Relaxed structures from a DFT study of these cases:
- (cyclopentadienyl)tris(dimethylamido)hafnium adsorbed on a full inhibitor layer of 1,2,4-triazole (bound by triazole → C2H3N3*; 2.7 per nm²) on bare W(110)
- the reaction HfCp(NMe2)3 → C11H22HfN3* + H* (by C-H scission; HfCp(NMe2)3 = (cyclopentadienyl)tris(dimethylamido)hafnium) at a full inhibitor layer of 1,2,4-triazole (bound by triazole → C2H3N3*; 2.7 per nm²) on bare W(110)
- (cyclopentadienyl)tris(dimethylamido)hafnium adsorbed on a full inhibitor layer of 1,2,4-triazole (bound by triazole → C2H3N3*; 2.7 per nm²), less one molecule per cell, on bare W(110)
- the reaction HfCp(NMe2)3 → C11H22HfN3* + H* (by C-H scission; HfCp(NMe2)3 = (cyclopentadienyl)tris(dimethylamido)hafnium) at a full inhibitor layer of 1,2,4-triazole (bound by triazole → C2H3N3*; 2.7 per nm²), less one molecule per cell, on bare W(110)

They can include metastable forms and reference structures, such as a clean host or a free molecule. Learned potentials proposed many of the starting structures, and made any amorphous part.

A slab (C17H32HfN12W84), relaxed in r2SCAN+rVV10 with the first 42 atoms held:
146
Lattice="12.9382 0 0 -5.9863 11.47 0 0 0 27.5" pbc="T T F"
W 3.862 0.273 6
W 11.586 0.819 6
W 6.373 1.365 6
W 1.159 1.912 6
W 8.883 2.458 6
W 3.669 3.004 6
W -1.545 3.55 6
W 6.179 4.096 6
W 0.965 4.643 6
W 8.69 5.189 6
W 3.476 5.735 6
W -1.738 6.281 6
W 5.986 6.827 6
W 0.772 7.374 6
W 8.497 7.92 6
W 3.283 8.466 6
W -1.931 9.012 6
W 5.793 9.558 6
W 0.579 10.104 6
W -4.635 10.651 6
W 3.09 11.197 6
W 0 0 8.235
W 7.724 0.546 8.235
W 2.51 1.092 8.235
W 10.235 1.639 8.235
W 5.021 2.185 8.235
W -0.193 2.731 8.235
W 7.531 3.277 8.235
W 2.317 3.823 8.235
W 10.042 4.37 8.235
W 4.828 4.916 8.235
W -0.386 5.462 8.235
W 7.338 6.008 8.235
W 2.124 6.554 8.235
W -3.09 7.101 8.235
W 4.635 7.647 8.235
W -0.579 8.193 8.235
W 7.145 8.739 8.235
W 1.931 9.285 8.235
W -3.283 9.832 8.235
W 4.441 10.378 8.235
W -0.772 10.924 8.235
W 1.16 1.873 10.445
W 3.647 3.023 10.436
W 3.862 0.282 10.491
W 11.565 0.831 10.469
W 6.376 1.379 10.506
W 8.889 2.462 10.471
W -1.544 3.565 10.48
W 6.167 4.093 10.49
W 0.967 4.613 10.459
W 8.678 5.204 10.469
W 3.465 5.76 10.45
W -1.745 6.254 10.499
W 5.994 6.837 10.473
W 0.772 7.369 10.479
W 8.522 7.939 10.483
W 3.28 8.458 10.454
W -1.915 8.997 10.47
W 5.788 9.577 10.474
W 0.578 10.122 10.465
W -4.635 10.629 10.485
W 3.097 11.193 10.461
W 7.766 0.549 12.617
W 2.285 3.783 12.59
W 4.848 4.919 12.65
W 7.334 6.063 12.625
W -0.515 8.183 12.578
W 0.019 0.001 12.685
W 2.488 1.138 12.652
W 10.214 1.602 12.682
W 4.93 2.175 12.697
W -0.231 2.719 12.663
W 7.56 3.271 12.717
W 9.968 4.324 12.717
W 2.09 6.45 12.742
W 4.624 7.708 12.686
W 7.094 8.657 12.73
W 1.97 9.218 12.682
W -3.15 9.871 12.724
W 4.43 10.413 12.706
W -0.701 10.878 12.698
W -0.274 5.521 12.782
W -3.085 7.09 12.773
H 3.081 5.088 13.763
N -4.208 11.155 13.949
N 11.019 3.079 13.975
N 6.478 4.785 13.971
N 6.449 0.191 14.333
N 6.324 2.56 14.343
N -2.885 5.671 14.365
N -3.264 8.513 14.374
C 5.668 3.804 14.539
C 2.706 7.591 14.511
C 5.675 1.34 14.633
C -0.837 3.565 14.687
C -1.539 5.983 14.654
C 8.32 8.262 14.711
N 7.385 9.265 14.716
C -5.305 10.674 14.669
N -0.581 4.976 14.845
C 4.173 7.738 14.768
C 2.067 8.892 14.824
C 4.417 9.184 14.781
C 3.129 9.88 14.829
H 0.707 11.078 15.128
H 2.918 2.892 15.158
H 9.429 5.584 15.164
H -2.609 8.567 15.152
H 5.312 9.592 15.231
H -1.351 6.839 15.298
H 1.112 9.007 15.32
H 3.032 10.867 15.264
H 4.716 7.055 15.409
H 8.113 7.422 15.377
H 5.06 1.319 15.533
H -0.436 2.973 15.507
H 5.137 3.982 15.479
H -5.591 11.212 15.576
H 1.65 1.847 15.788
Hf 1.503 5.786 15.934
C 2.33 2.672 16.055
N 1.629 3.835 16.525
H 3.02 2.28 16.825
N 0.08 6.788 17.076
H 3.082 8.31 17.071
H -1.326 5.207 17.151
N 3.128 6.194 17.183
H 1.161 8.573 17.415
H -2.007 6.816 17.464
H 3.688 4.207 17.601
C -1.121 6.173 17.611
H 4.622 7.64 17.585
H 0.183 2.81 17.706
H 5.01 5.387 17.699
C 3.532 7.508 17.654
H -0.583 8.701 17.667
C 0.995 3.549 17.8
C 0.29 8.037 17.784
C 3.936 5.223 17.895
H 0.58 4.449 18.257
H 1.726 3.136 18.512
H -1.036 6.014 18.698
H 3.259 7.652 18.711
H 0.429 7.881 18.865
H 3.808 5.307 18.987
